Relaxed crystal structures

MnSn2I6 (P-31m), relaxed in r2SCAN+U+rVV10:
{"group": "P-31m", "cell": {"a": 7.619, "c": 6.951}, "sites": [["Mn", "1a", 0, 0, 0], ["Sn", "2c", "1/3", "2/3", 0], ["I", "6k", 0.3101, 0, 0.2536]]}

MnSn2I6 (C2/m), relaxed in r2SCAN+U+rVV10:
{"group": "C2/m", "cell": {"a": 14.08, "b": 4.334, "c": 10.503, "beta": 89.97}, "sites": [["Mn", "2a", 0, 0, 0], ["Sn", "4i", 0.2737, 0, 0.2972], ["I", "4i", 0.634, 0, 0.0602], ["I", "4i", 0.9327, 0, 0.2618], ["I", "4i", 0.3591, 0, 0.5612]]}

MnSn2I6 (P-31m), relaxed in optB88-vdW:
{"group": "P-31m", "cell": {"a": 7.672, "c": 6.92}, "sites": [["Mn", "1a", 0, 0, 0], ["Sn", "2c", "1/3", "2/3", 0], ["I", "6k", 0.3071, 0, 0.255]]}

MnSn2I6 (C2/m), relaxed in optB88-vdW:
{"group": "C2/m", "cell": {"a": 14.136, "b": 4.357, "c": 10.48, "beta": 89.69}, "sites": [["Mn", "2a", 0, 0, 0], ["Sn", "4i", 0.2719, 0, 0.2927], ["I", "4i", 0.6337, 0, 0.0587], ["I", "4i", 0.9343, 0, 0.259], ["I", "4i", 0.3602, 0, 0.5616]]}

K2Mn3I8 (R-3m), relaxed in r2SCAN+U+rVV10:
{"group": "R-3m", "cell": {"a": 8.495, "c": 24.254}, "sites": [["K", "6c", 0, 0, 0.3361], ["Mn", "9d", 0.5, 0, 0.5], ["I", "6c", 0, 0, 0.0974], ["I", "18h", 0.1626, 0.8374, 0.2332]]}

LiMnI3 (C2/m), relaxed in r2SCAN+U+rVV10:
{"group": "C2/m", "cell": {"a": 14.365, "b": 4.244, "c": 11.708, "beta": 94.16}, "sites": [["Li", "4i", 0.1546, 0, 0.3985], ["Mn", "4i", 0.4267, 0, 0.2064], ["I", "4i", 0.1345, 0, 0.9226], ["I", "4i", 0.354, 0, 0.4166], ["I", "4i", 0.3853, 0, 0.7594]]}

LiMnI3 (R-3), relaxed in r2SCAN+U+rVV10:
{"group": "R-3", "cell": {"a": 7.286, "c": 20.262}, "sites": [["Li", "6c", 0, 0, 0.3462], ["Mn", "6c", 0, 0, 0.1619], ["I", "18f", 0.3245, 0.0077, 0.2489]]}

CaMn5I12 (C2/m), relaxed in r2SCAN+U+rVV10:
{"group": "C2/m", "cell": {"a": 7.268, "b": 12.59, "c": 13.977, "beta": 99.97}, "sites": [["Ca", "2a", 0, 0, 0], ["Mn", "2d", 0, 0.5, 0.5], ["Mn", "4g", 0, 0.3333, 0], ["Mn", "4h", 0, 0.1664, 0.5], ["I", "4i", 0.1263, 0, 0.3795], ["I", "4i", 0.3101, 0, 0.8747], ["I", "8j", 0.127, 0.3334, 0.3806], ["I", "8j", 0.2176, 0.1759, 0.1253]]}
